Relaxed structures from a DFT study of these cases:
- a 2-atom Fe cluster on bare TiN(100)
- a single Fe adatom on bare TiN(100)
- a 3-atom Fe cluster on bare TiN(100)
- a 4-atom Fe cluster on bare TiN(100)
- a 5-atom Fe cluster on bare TiN(100)
- a 6-atom Fe cluster on bare TiN(100)

They can include metastable forms and reference structures, such as a clean host or a free molecule. Learned potentials proposed many of the starting structures, and made any amorphous part.

A slab (Fe4N52Ti52, net moment 13 μB), relaxed in r2SCAN+rVV10 with the first 52 atoms held:
108
Lattice="10.77 0 0 0 10.77 0 0 0 24.9" pbc="T T F"
N 0 0 2
Ti 2.071 0.414 2
N 4.142 0.828 2
Ti 6.214 1.243 2
N 8.285 1.657 2
Ti 10.356 2.071 2
N 1.657 2.485 2
Ti 3.728 2.9 2
N 5.799 3.314 2
Ti 7.87 3.728 2
N 9.942 4.142 2
Ti 1.243 4.556 2
N 3.314 4.971 2
Ti 5.385 5.385 2
N 7.456 5.799 2
Ti 9.527 6.214 2
N 0.828 6.628 2
Ti 2.9 7.042 2
N 4.971 7.456 2
Ti 7.042 7.87 2
N 9.113 8.285 2
Ti 0.414 8.699 2
N 2.485 9.113 2
Ti 4.556 9.527 2
N 6.628 9.942 2
Ti 8.699 10.356 2
Ti 0 0 4.112
N 2.071 0.414 4.112
Ti 4.142 0.828 4.112
N 6.214 1.243 4.112
Ti 8.285 1.657 4.112
N 10.356 2.071 4.112
Ti 1.657 2.485 4.112
N 3.728 2.9 4.112
Ti 5.799 3.314 4.112
N 7.87 3.728 4.112
Ti 9.942 4.142 4.112
N 1.243 4.556 4.112
Ti 3.314 4.971 4.112
N 5.385 5.385 4.112
Ti 7.456 5.799 4.112
N 9.527 6.214 4.112
Ti 0.828 6.628 4.112
N 2.9 7.042 4.112
Ti 4.971 7.456 4.112
N 7.042 7.87 4.112
Ti 9.113 8.285 4.112
N 0.414 8.699 4.112
Ti 2.485 9.113 4.112
N 4.556 9.527 4.112
Ti 6.628 9.942 4.112
N 8.699 10.356 4.112
N 0 0 6.22
N 4.145 0.829 6.248
Ti 6.218 1.245 6.219
Ti 3.725 2.9 6.221
N 5.798 3.315 6.236
Ti 7.87 3.725 6.221
N 9.941 4.145 6.248
Ti 1.245 4.552 6.218
N 3.316 4.972 6.236
Ti 5.385 5.385 6.222
N 7.454 5.798 6.236
Ti 9.525 6.219 6.218
N 0.83 6.625 6.248
Ti 2.9 7.045 6.221
N 4.972 7.455 6.236
Ti 7.045 7.87 6.221
Ti 4.552 9.525 6.219
N 6.625 9.941 6.248
Ti 2.069 0.415 6.253
N 8.282 1.66 6.263
Ti 10.355 2.069 6.253
N 1.66 2.487 6.263
N 9.11 8.283 6.263
Ti 0.415 8.701 6.253
N 2.488 9.11 6.263
Ti 8.701 10.355 6.254
Ti 4.191 0.845 8.247
Ti 5.788 3.329 8.237
Ti 9.924 4.192 8.247
Ti 3.329 4.982 8.237
Ti 7.441 5.788 8.237
Ti 0.846 6.578 8.247
Ti 4.982 7.442 8.237
Ti 6.579 9.925 8.247
Ti 0 0 8.281
N 2.1 0.42 8.33
Ti 8.224 1.695 8.331
N 10.35 2.1 8.325
Ti 1.696 2.545 8.331
Ti 9.074 8.225 8.331
N 0.42 8.67 8.325
Ti 2.546 9.075 8.331
N 8.671 10.35 8.33
N 6.209 1.249 8.395
N 3.738 2.909 8.386
N 7.861 3.738 8.385
N 1.249 4.562 8.394
N 5.385 5.385 8.388
N 9.521 6.208 8.394
N 2.909 7.032 8.385
N 7.032 7.861 8.386
N 4.561 9.521 8.395
Fe 1.644 0.328 10.232
Fe 10.437 1.669 10.228
Fe 0.333 9.101 10.228
Fe 9.126 10.442 10.232

A slab (Fe4N52Ti52, net moment 13.1 μB), relaxed in r2SCAN+rVV10 with the first 52 atoms held:
108
Lattice="10.77 0 0 0 10.77 0 0 0 24.9" pbc="T T F"
N 0 0 2
Ti 2.071 0.414 2
N 4.142 0.828 2
Ti 6.214 1.243 2
N 8.285 1.657 2
Ti 10.356 2.071 2
N 1.657 2.485 2
Ti 3.728 2.9 2
N 5.799 3.314 2
Ti 7.87 3.728 2
N 9.942 4.142 2
Ti 1.243 4.556 2
N 3.314 4.971 2
Ti 5.385 5.385 2
N 7.456 5.799 2
Ti 9.527 6.214 2
N 0.828 6.628 2
Ti 2.9 7.042 2
N 4.971 7.456 2
Ti 7.042 7.87 2
N 9.113 8.285 2
Ti 0.414 8.699 2
N 2.485 9.113 2
Ti 4.556 9.527 2
N 6.628 9.942 2
Ti 8.699 10.356 2
Ti 0 0 4.112
N 2.071 0.414 4.112
Ti 4.142 0.828 4.112
N 6.214 1.243 4.112
Ti 8.285 1.657 4.112
N 10.356 2.071 4.112
Ti 1.657 2.485 4.112
N 3.728 2.9 4.112
Ti 5.799 3.314 4.112
N 7.87 3.728 4.112
Ti 9.942 4.142 4.112
N 1.243 4.556 4.112
Ti 3.314 4.971 4.112
N 5.385 5.385 4.112
Ti 7.456 5.799 4.112
N 9.527 6.214 4.112
Ti 0.828 6.628 4.112
N 2.9 7.042 4.112
Ti 4.971 7.456 4.112
N 7.042 7.87 4.112
Ti 9.113 8.285 4.112
N 0.414 8.699 4.112
Ti 2.485 9.113 4.112
N 4.556 9.527 4.112
Ti 6.628 9.942 4.112
N 8.699 10.356 4.112
Ti 2.067 0.416 6.221
N 4.142 0.831 6.236
Ti 6.215 1.241 6.223
Ti 10.357 2.069 6.223
N 1.658 2.487 6.237
Ti 3.728 2.899 6.223
N 5.798 3.312 6.237
Ti 7.87 3.732 6.222
Ti 1.241 4.559 6.224
N 3.314 4.968 6.237
Ti 5.389 5.382 6.221
Ti 2.893 7.039 6.217
N 4.967 7.454 6.247
Ti 7.041 7.869 6.249
N 9.113 8.285 6.215
Ti 0.415 8.701 6.25
N 2.489 9.115 6.247
Ti 4.564 9.531 6.217
N 0.002 0.003 6.263
N 8.285 1.658 6.251
N 9.942 4.141 6.25
N 7.454 5.796 6.263
Ti 9.528 6.216 6.252
N 0.83 6.624 6.262
N 6.627 9.945 6.262
Ti 8.699 10.353 6.25
Ti 4.133 0.842 8.236
Ti 1.673 2.496 8.239
Ti 5.784 3.303 8.239
Ti 3.325 4.957 8.236
Ti 4.916 7.438 8.248
Ti 2.539 9.133 8.248
Ti 0.032 0.062 8.33
Ti 8.27 1.698 8.251
Ti 9.956 4.097 8.252
Ti 7.422 5.739 8.33
Ti 0.883 6.586 8.328
N 7.013 7.864 8.3
Ti 9.113 8.286 8.271
N 0.443 8.706 8.3
Ti 6.575 9.983 8.329
N 2.083 0.426 8.38
N 6.207 1.25 8.392
N 10.361 2.075 8.401
N 3.728 2.899 8.388
N 7.865 3.725 8.401
N 1.249 4.549 8.392
N 5.373 5.373 8.38
N 9.532 6.189 8.361
N 2.907 7.034 8.388
N 4.549 9.535 8.388
N 8.694 10.381 8.362
Fe 7.321 7.925 10.196
Fe 0.137 8.642 10.195
Fe 9.412 6.788 10.267
Fe 8.815 9.78 10.269

A slab (Fe4N52Ti52, net moment 9.7 μB), relaxed in r2SCAN+rVV10 with the first 52 atoms held:
108
Lattice="10.77 0 0 0 10.77 0 0 0 24.9" pbc="T T F"
N 0 0 2
Ti 2.071 0.414 2
N 4.142 0.828 2
Ti 6.214 1.243 2
N 8.285 1.657 2
Ti 10.356 2.071 2
N 1.657 2.485 2
Ti 3.728 2.9 2
N 5.799 3.314 2
Ti 7.87 3.728 2
N 9.942 4.142 2
Ti 1.243 4.556 2
N 3.314 4.971 2
Ti 5.385 5.385 2
N 7.456 5.799 2
Ti 9.527 6.214 2
N 0.828 6.628 2
Ti 2.9 7.042 2
N 4.971 7.456 2
Ti 7.042 7.87 2
N 9.113 8.285 2
Ti 0.414 8.699 2
N 2.485 9.113 2
Ti 4.556 9.527 2
N 6.628 9.942 2
Ti 8.699 10.356 2
Ti 0 0 4.112
N 2.071 0.414 4.112
Ti 4.142 0.828 4.112
N 6.214 1.243 4.112
Ti 8.285 1.657 4.112
N 10.356 2.071 4.112
Ti 1.657 2.485 4.112
N 3.728 2.9 4.112
Ti 5.799 3.314 4.112
N 7.87 3.728 4.112
Ti 9.942 4.142 4.112
N 1.243 4.556 4.112
Ti 3.314 4.971 4.112
N 5.385 5.385 4.112
Ti 7.456 5.799 4.112
N 9.527 6.214 4.112
Ti 0.828 6.628 4.112
N 2.9 7.042 4.112
Ti 4.971 7.456 4.112
N 7.042 7.87 4.112
Ti 9.113 8.285 4.112
N 0.414 8.699 4.112
Ti 2.485 9.113 4.112
N 4.556 9.527 4.112
Ti 6.628 9.942 4.112
N 8.699 10.356 4.112
Ti 2.063 0.409 6.223
N 4.145 0.829 6.238
Ti 6.229 1.238 6.227
Ti 10.349 2.06 6.219
N 1.66 2.49 6.236
Ti 3.736 2.903 6.217
N 5.801 3.311 6.235
Ti 7.866 3.723 6.214
N 9.942 4.143 6.237
Ti 1.248 4.563 6.216
N 3.313 4.973 6.235
Ti 5.377 5.381 6.217
N 7.453 5.795 6.236
Ti 9.534 6.226 6.221
Ti 2.884 7.046 6.226
N 4.968 7.455 6.237
Ti 7.049 7.876 6.219
Ti 4.556 9.527 6.213
N 0.004 0.004 6.262
N 8.287 1.655 6.262
N 0.825 6.631 6.262
N 9.109 8.282 6.262
Ti 0.397 8.708 6.293
N 2.483 9.114 6.257
N 6.629 9.94 6.26
Ti 8.712 10.349 6.283
Ti 4.14 0.843 8.233
Ti 1.678 2.52 8.231
Ti 5.789 3.31 8.235
Ti 9.943 4.144 8.232
Ti 3.324 4.975 8.235
Ti 7.436 5.766 8.232
Ti 4.972 7.44 8.232
Ti 0.074 0.105 8.343
Ti 8.274 1.713 8.297
Ti 0.845 6.579 8.29
Ti 9.032 8.182 8.347
N 0.437 8.686 8.343
Ti 2.537 9.115 8.27
Ti 6.572 9.931 8.287
N 8.671 10.375 8.314
N 2.097 0.445 8.363
N 6.203 1.251 8.38
N 10.378 2.105 8.354
N 3.736 2.905 8.386
N 7.867 3.728 8.396
N 1.248 4.56 8.396
N 5.378 5.379 8.386
N 9.508 6.181 8.357
N 2.908 7.034 8.378
N 7.012 7.837 8.352
N 4.555 9.526 8.403
Fe 0.077 8.891 10.145
Fe 8.86 10.281 10.135
Fe 9.124 8.451 11.533
Fe 10.494 10.519 11.716

A slab (Fe4N52Ti52, net moment 11.4 μB), relaxed in RPBE with the first 52 atoms held:
108
Lattice="10.77 0 0 0 10.77 0 0 0 24.9" pbc="T T F"
N 0 0 2
Ti 2.071 0.414 2
N 4.142 0.828 2
Ti 6.214 1.243 2
N 8.285 1.657 2
Ti 10.356 2.071 2
N 1.657 2.485 2
Ti 3.728 2.9 2
N 5.799 3.314 2
Ti 7.87 3.728 2
N 9.942 4.142 2
Ti 1.243 4.556 2
N 3.314 4.971 2
Ti 5.385 5.385 2
N 7.456 5.799 2
Ti 9.527 6.214 2
N 0.828 6.628 2
Ti 2.9 7.042 2
N 4.971 7.456 2
Ti 7.042 7.87 2
N 9.113 8.285 2
Ti 0.414 8.699 2
N 2.485 9.113 2
Ti 4.556 9.527 2
N 6.628 9.942 2
Ti 8.699 10.356 2
Ti 0 0 4.112
N 2.071 0.414 4.112
Ti 4.142 0.828 4.112
N 6.214 1.243 4.112
Ti 8.285 1.657 4.112
N 10.356 2.071 4.112
Ti 1.657 2.485 4.112
N 3.728 2.9 4.112
Ti 5.799 3.314 4.112
N 7.87 3.728 4.112
Ti 9.942 4.142 4.112
N 1.243 4.556 4.112
Ti 3.314 4.971 4.112
N 5.385 5.385 4.112
Ti 7.456 5.799 4.112
N 9.527 6.214 4.112
Ti 0.828 6.628 4.112
N 2.9 7.042 4.112
Ti 4.971 7.456 4.112
N 7.042 7.87 4.112
Ti 9.113 8.285 4.112
N 0.414 8.699 4.112
Ti 2.485 9.113 4.112
N 4.556 9.527 4.112
Ti 6.628 9.942 4.112
N 8.699 10.356 4.112
N 0 0 6.256
Ti 2.073 0.415 6.29
N 4.144 0.828 6.287
Ti 6.214 1.242 6.272
N 8.281 1.658 6.302
Ti 10.353 2.077 6.286
N 1.66 2.486 6.302
Ti 3.728 2.897 6.267
N 5.797 3.314 6.274
Ti 7.868 3.724 6.263
N 9.94 4.146 6.284
Ti 1.246 4.551 6.262
N 3.316 4.971 6.274
Ti 5.385 5.385 6.262
N 7.454 5.799 6.273
Ti 9.524 6.219 6.261
N 0.831 6.624 6.284
Ti 2.902 7.046 6.263
N 4.973 7.456 6.274
Ti 7.042 7.873 6.267
N 9.11 8.284 6.302
Ti 0.417 8.693 6.285
N 2.489 9.112 6.302
Ti 4.556 9.528 6.271
N 6.627 9.942 6.287
Ti 8.697 10.355 6.29
Ti 0 0 8.322
Ti 4.183 0.842 8.317
Ti 5.788 3.328 8.303
Ti 9.923 4.195 8.316
Ti 3.327 4.982 8.301
Ti 7.442 5.788 8.301
Ti 0.847 6.575 8.316
Ti 4.982 7.442 8.303
Ti 6.587 9.928 8.317
Ti 8.223 1.69 8.379
N 10.349 2.104 8.381
Ti 1.7 2.538 8.378
Ti 9.07 8.232 8.378
N 0.421 8.666 8.381
Ti 2.547 9.08 8.379
N 2.1 0.42 8.511
N 6.207 1.249 8.492
N 3.739 2.908 8.48
N 7.858 3.741 8.472
N 1.251 4.562 8.48
N 5.385 5.385 8.473
N 9.519 6.208 8.48
N 2.912 7.029 8.472
N 7.031 7.862 8.48
N 4.562 9.521 8.492
N 8.67 10.35 8.511
Fe 10.404 1.835 10.272
Fe 0.366 8.935 10.273
Fe 1.416 0.282 10.383
Fe 9.353 10.488 10.383

A slab (Fe4N52Ti52, net moment 9.9 μB), relaxed in RPBE with the first 52 atoms held:
108
Lattice="10.77 0 0 0 10.77 0 0 0 24.9" pbc="T T F"
N 0 0 2
Ti 2.071 0.414 2
N 4.142 0.828 2
Ti 6.214 1.243 2
N 8.285 1.657 2
Ti 10.356 2.071 2
N 1.657 2.485 2
Ti 3.728 2.9 2
N 5.799 3.314 2
Ti 7.87 3.728 2
N 9.942 4.142 2
Ti 1.243 4.556 2
N 3.314 4.971 2
Ti 5.385 5.385 2
N 7.456 5.799 2
Ti 9.527 6.214 2
N 0.828 6.628 2
Ti 2.9 7.042 2
N 4.971 7.456 2
Ti 7.042 7.87 2
N 9.113 8.285 2
Ti 0.414 8.699 2
N 2.485 9.113 2
Ti 4.556 9.527 2
N 6.628 9.942 2
Ti 8.699 10.356 2
Ti 0 0 4.112
N 2.071 0.414 4.112
Ti 4.142 0.828 4.112
N 6.214 1.243 4.112
Ti 8.285 1.657 4.112
N 10.356 2.071 4.112
Ti 1.657 2.485 4.112
N 3.728 2.9 4.112
Ti 5.799 3.314 4.112
N 7.87 3.728 4.112
Ti 9.942 4.142 4.112
N 1.243 4.556 4.112
Ti 3.314 4.971 4.112
N 5.385 5.385 4.112
Ti 7.456 5.799 4.112
N 9.527 6.214 4.112
Ti 0.828 6.628 4.112
N 2.9 7.042 4.112
Ti 4.971 7.456 4.112
N 7.042 7.87 4.112
Ti 9.113 8.285 4.112
N 0.414 8.699 4.112
Ti 2.485 9.113 4.112
N 4.556 9.527 4.112
Ti 6.628 9.942 4.112
N 8.699 10.356 4.112
N 0.003 0.004 6.309
Ti 2.067 0.411 6.264
N 4.145 0.83 6.274
Ti 6.224 1.24 6.273
N 8.288 1.653 6.3
Ti 10.352 2.062 6.261
N 1.66 2.49 6.271
Ti 3.736 2.904 6.26
N 5.8 3.311 6.272
Ti 7.865 3.723 6.258
N 9.941 4.143 6.271
Ti 1.248 4.561 6.259
N 3.313 4.973 6.272
Ti 5.377 5.381 6.261
N 7.453 5.795 6.272
Ti 9.531 6.224 6.261
N 0.825 6.631 6.301
Ti 2.888 7.045 6.272
N 4.968 7.455 6.274
Ti 7.048 7.874 6.264
N 9.11 8.281 6.311
Ti 0.4 8.709 6.349
N 2.483 9.115 6.299
Ti 4.556 9.527 6.257
N 6.63 9.94 6.3
Ti 8.711 10.346 6.35
Ti 4.142 0.844 8.298
Ti 8.272 1.709 8.345
Ti 1.679 2.522 8.294
Ti 5.79 3.31 8.3
Ti 9.941 4.143 8.292
Ti 3.323 4.975 8.3
Ti 7.434 5.763 8.295
Ti 0.842 6.577 8.344
Ti 4.97 7.441 8.297
Ti 2.542 9.116 8.343
Ti 6.571 9.937 8.345
Ti 0.077 0.109 8.414
N 2.096 0.446 8.446
N 10.374 2.102 8.446
N 9.509 6.181 8.444
N 7.015 7.838 8.443
Ti 9.038 8.175 8.424
N 0.439 8.684 8.431
N 8.675 10.372 8.428
N 6.207 1.25 8.471
N 3.736 2.905 8.473
N 7.866 3.727 8.484
N 1.247 4.558 8.484
N 5.377 5.379 8.473
N 2.906 7.035 8.471
N 4.557 9.527 8.495
Fe 0.133 8.893 10.266
Fe 8.969 10.177 10.264
Fe 9.204 8.426 11.757
Fe 10.569 10.483 11.901

A slab (Fe5N52Ti52, net moment 15 μB), relaxed in r2SCAN+rVV10 with the first 52 atoms held:
109
Lattice="10.77 0 0 0 10.77 0 0 0 24.9" pbc="T T F"
N 0 0 2
Ti 2.071 0.414 2
N 4.142 0.828 2
Ti 6.214 1.243 2
N 8.285 1.657 2
Ti 10.356 2.071 2
N 1.657 2.485 2
Ti 3.728 2.9 2
N 5.799 3.314 2
Ti 7.87 3.728 2
N 9.942 4.142 2
Ti 1.243 4.556 2
N 3.314 4.971 2
Ti 5.385 5.385 2
N 7.456 5.799 2
Ti 9.527 6.214 2
N 0.828 6.628 2
Ti 2.9 7.042 2
N 4.971 7.456 2
Ti 7.042 7.87 2
N 9.113 8.285 2
Ti 0.414 8.699 2
N 2.485 9.113 2
Ti 4.556 9.527 2
N 6.628 9.942 2
Ti 8.699 10.356 2
Ti 0 0 4.112
N 2.071 0.414 4.112
Ti 4.142 0.828 4.112
N 6.214 1.243 4.112
Ti 8.285 1.657 4.112
N 10.356 2.071 4.112
Ti 1.657 2.485 4.112
N 3.728 2.9 4.112
Ti 5.799 3.314 4.112
N 7.87 3.728 4.112
Ti 9.942 4.142 4.112
N 1.243 4.556 4.112
Ti 3.314 4.971 4.112
N 5.385 5.385 4.112
Ti 7.456 5.799 4.112
N 9.527 6.214 4.112
Ti 0.828 6.628 4.112
N 2.9 7.042 4.112
Ti 4.971 7.456 4.112
N 7.042 7.87 4.112
Ti 9.113 8.285 4.112
N 0.414 8.699 4.112
Ti 2.485 9.113 4.112
N 4.556 9.527 4.112
Ti 6.628 9.942 4.112
N 8.699 10.356 4.112
N 0.001 0 6.235
Ti 2.073 0.417 6.216
N 4.14 0.828 6.236
Ti 6.207 1.248 6.219
N 8.283 1.655 6.243
Ti 10.357 2.081 6.212
N 1.657 2.487 6.249
Ti 3.727 2.905 6.226
Ti 7.871 3.733 6.24
N 9.944 4.137 6.246
N 7.453 5.799 6.21
Ti 9.536 6.212 6.243
Ti 2.902 7.038 6.218
Ti 7.045 7.867 6.245
Ti 0.41 8.686 6.216
N 2.486 9.114 6.237
Ti 4.561 9.524 6.219
N 6.627 9.942 6.248
Ti 8.697 10.352 6.214
N 5.797 3.312 6.264
Ti 1.23 4.566 6.272
N 3.308 4.971 6.27
Ti 5.376 5.383 6.253
N 0.833 6.628 6.256
N 4.969 7.459 6.263
N 9.113 8.29 6.258
Ti 0.009 0.004 8.23
Ti 4.135 0.819 8.237
Ti 8.291 1.601 8.239
N 9.531 6.234 8.244
Ti 2.483 9.136 8.235
Ti 6.61 9.981 8.248
Ti 1.674 2.437 8.251
Ti 5.776 3.251 8.325
Ti 9.941 4.06 8.345
Ti 3.302 4.965 8.288
N 5.365 5.379 8.314
Ti 7.448 5.805 8.269
Ti 0.873 6.694 8.33
Ti 4.926 7.507 8.322
Ti 9.133 8.359 8.318
N 2.071 0.414 8.391
N 6.207 1.235 8.401
N 10.353 2.036 8.359
N 3.72 2.881 8.38
N 7.878 3.688 8.391
N 1.257 4.545 8.421
N 2.901 7.07 8.371
N 7.039 7.902 8.375
N 0.424 8.72 8.38
N 4.552 9.539 8.391
N 8.701 10.359 8.396
Fe 9.418 6.116 10.11
Fe 5.649 5.424 10.215
Fe 7.796 4.386 10.292
Fe 0.665 4.811 10.271
Fe 7.192 7.246 10.271

A slab (Fe5N52Ti52, net moment 14.1 μB), relaxed in r2SCAN+rVV10 with the first 52 atoms held:
109
Lattice="10.77 0 0 0 10.77 0 0 0 24.9" pbc="T T F"
N 0 0 2
Ti 2.071 0.414 2
N 4.142 0.828 2
Ti 6.214 1.243 2
N 8.285 1.657 2
Ti 10.356 2.071 2
N 1.657 2.485 2
Ti 3.728 2.9 2
N 5.799 3.314 2
Ti 7.87 3.728 2
N 9.942 4.142 2
Ti 1.243 4.556 2
N 3.314 4.971 2
Ti 5.385 5.385 2
N 7.456 5.799 2
Ti 9.527 6.214 2
N 0.828 6.628 2
Ti 2.9 7.042 2
N 4.971 7.456 2
Ti 7.042 7.87 2
N 9.113 8.285 2
Ti 0.414 8.699 2
N 2.485 9.113 2
Ti 4.556 9.527 2
N 6.628 9.942 2
Ti 8.699 10.356 2
Ti 0 0 4.112
N 2.071 0.414 4.112
Ti 4.142 0.828 4.112
N 6.214 1.243 4.112
Ti 8.285 1.657 4.112
N 10.356 2.071 4.112
Ti 1.657 2.485 4.112
N 3.728 2.9 4.112
Ti 5.799 3.314 4.112
N 7.87 3.728 4.112
Ti 9.942 4.142 4.112
N 1.243 4.556 4.112
Ti 3.314 4.971 4.112
N 5.385 5.385 4.112
Ti 7.456 5.799 4.112
N 9.527 6.214 4.112
Ti 0.828 6.628 4.112
N 2.9 7.042 4.112
Ti 4.971 7.456 4.112
N 7.042 7.87 4.112
Ti 9.113 8.285 4.112
N 0.414 8.699 4.112
Ti 2.485 9.113 4.112
N 4.556 9.527 4.112
Ti 6.628 9.942 4.112
N 8.699 10.356 4.112
N 10.767 -0.001 6.248
N 4.142 0.828 6.219
N 8.287 1.658 6.248
Ti 10.363 2.073 6.217
Ti 7.865 3.727 6.219
N 9.939 4.144 6.235
Ti 1.244 4.551 6.219
N 3.313 4.974 6.248
Ti 5.387 5.377 6.217
N 7.457 5.801 6.236
Ti 9.527 6.213 6.215
N 0.827 6.625 6.236
Ti 2.898 7.05 6.217
N 4.971 7.453 6.248
Ti 7.04 7.876 6.219
N 9.115 8.283 6.236
Ti 0.419 8.7 6.219
Ti 8.691 10.354 6.217
Ti 2.074 0.414 6.254
Ti 6.211 1.243 6.253
N 1.656 2.487 6.258
Ti 3.728 2.897 6.253
N 5.801 3.315 6.258
N 2.484 9.112 6.258
Ti 4.557 9.53 6.253
N 6.629 9.94 6.258
Ti 8.328 1.671 8.249
Ti 9.927 4.156 8.234
Ti 3.299 5.014 8.249
Ti 7.469 5.814 8.234
Ti 0.815 6.613 8.234
Ti 4.985 7.413 8.249
Ti 9.128 8.271 8.234
Ti 10.727 10.755 8.249
N 2.042 0.408 8.345
Ti 4.142 0.828 8.263
N 6.243 1.249 8.344
Ti 1.592 2.529 8.317
N 3.722 2.929 8.345
Ti 5.842 3.379 8.317
Ti 2.442 9.048 8.317
N 4.563 9.498 8.345
Ti 6.692 9.899 8.317
N 10.346 2.08 8.39
N 7.883 3.742 8.384
N 1.229 4.569 8.384
N 5.394 5.395 8.39
N 9.527 6.213 8.381
N 2.891 7.032 8.39
N 7.055 7.858 8.384
N 0.402 8.686 8.384
N 8.709 10.347 8.39
Fe 2.456 0.491 10.233
Fe 5.829 1.166 10.232
Fe 3.805 2.513 10.232
Fe 4.479 9.914 10.233
Fe 4.142 0.829 11.893

A slab (Fe5N52Ti52, net moment 12.9 μB), relaxed in RPBE with the first 52 atoms held:
109
Lattice="10.77 0 0 0 10.77 0 0 0 24.9" pbc="T T F"
N 0 0 2
Ti 2.071 0.414 2
N 4.142 0.828 2
Ti 6.214 1.243 2
N 8.285 1.657 2
Ti 10.356 2.071 2
N 1.657 2.485 2
Ti 3.728 2.9 2
N 5.799 3.314 2
Ti 7.87 3.728 2
N 9.942 4.142 2
Ti 1.243 4.556 2
N 3.314 4.971 2
Ti 5.385 5.385 2
N 7.456 5.799 2
Ti 9.527 6.214 2
N 0.828 6.628 2
Ti 2.9 7.042 2
N 4.971 7.456 2
Ti 7.042 7.87 2
N 9.113 8.285 2
Ti 0.414 8.699 2
N 2.485 9.113 2
Ti 4.556 9.527 2
N 6.628 9.942 2
Ti 8.699 10.356 2
Ti 0 0 4.112
N 2.071 0.414 4.112
Ti 4.142 0.828 4.112
N 6.214 1.243 4.112
Ti 8.285 1.657 4.112
N 10.356 2.071 4.112
Ti 1.657 2.485 4.112
N 3.728 2.9 4.112
Ti 5.799 3.314 4.112
N 7.87 3.728 4.112
Ti 9.942 4.142 4.112
N 1.243 4.556 4.112
Ti 3.314 4.971 4.112
N 5.385 5.385 4.112
Ti 7.456 5.799 4.112
N 9.527 6.214 4.112
Ti 0.828 6.628 4.112
N 2.9 7.042 4.112
Ti 4.971 7.456 4.112
N 7.042 7.87 4.112
Ti 9.113 8.285 4.112
N 0.414 8.699 4.112
Ti 2.485 9.113 4.112
N 4.556 9.527 4.112
Ti 6.628 9.942 4.112
N 8.699 10.356 4.112
N 0.002 0 6.269
Ti 2.073 0.417 6.258
N 4.141 0.828 6.272
Ti 6.209 1.246 6.267
N 8.283 1.656 6.278
Ti 10.357 2.078 6.25
N 1.656 2.487 6.285
Ti 3.727 2.901 6.267
N 5.798 3.312 6.304
Ti 7.873 3.731 6.28
N 9.944 4.136 6.288
Ti 1.228 4.564 6.324
N 3.307 4.969 6.302
Ti 5.376 5.382 6.296
N 7.453 5.8 6.254
Ti 9.536 6.21 6.279
N 0.833 6.628 6.299
Ti 2.901 7.04 6.259
N 4.97 7.459 6.303
Ti 7.044 7.87 6.288
N 9.113 8.291 6.295
Ti 0.411 8.687 6.259
N 2.486 9.114 6.273
Ti 4.561 9.526 6.264
N 6.627 9.942 6.282
Ti 8.697 10.356 6.258
Ti 0.01 0.005 8.291
Ti 4.134 0.819 8.301
Ti 8.29 1.602 8.303
Ti 1.676 2.44 8.318
Ti 3.298 4.96 8.339
Ti 7.454 5.809 8.332
N 9.529 6.24 8.315
Ti 2.481 9.135 8.3
Ti 6.612 9.982 8.309
N 10.354 2.036 8.44
Ti 5.777 3.249 8.378
Ti 9.939 4.052 8.412
N 5.355 5.375 8.419
Ti 0.874 6.691 8.4
Ti 4.925 7.507 8.373
Ti 9.138 8.365 8.368
N 2.072 0.413 8.477
N 6.207 1.234 8.49
N 3.72 2.882 8.476
N 7.876 3.687 8.517
N 1.256 4.542 8.536
N 2.901 7.066 8.471
N 7.04 7.908 8.509
N 0.426 8.72 8.469
N 4.551 9.54 8.477
N 8.702 10.364 8.487
Fe 9.451 6.117 10.172
Fe 5.697 5.417 10.292
Fe 7.859 4.405 10.398
Fe 0.606 4.779 10.367
Fe 7.2 7.216 10.373
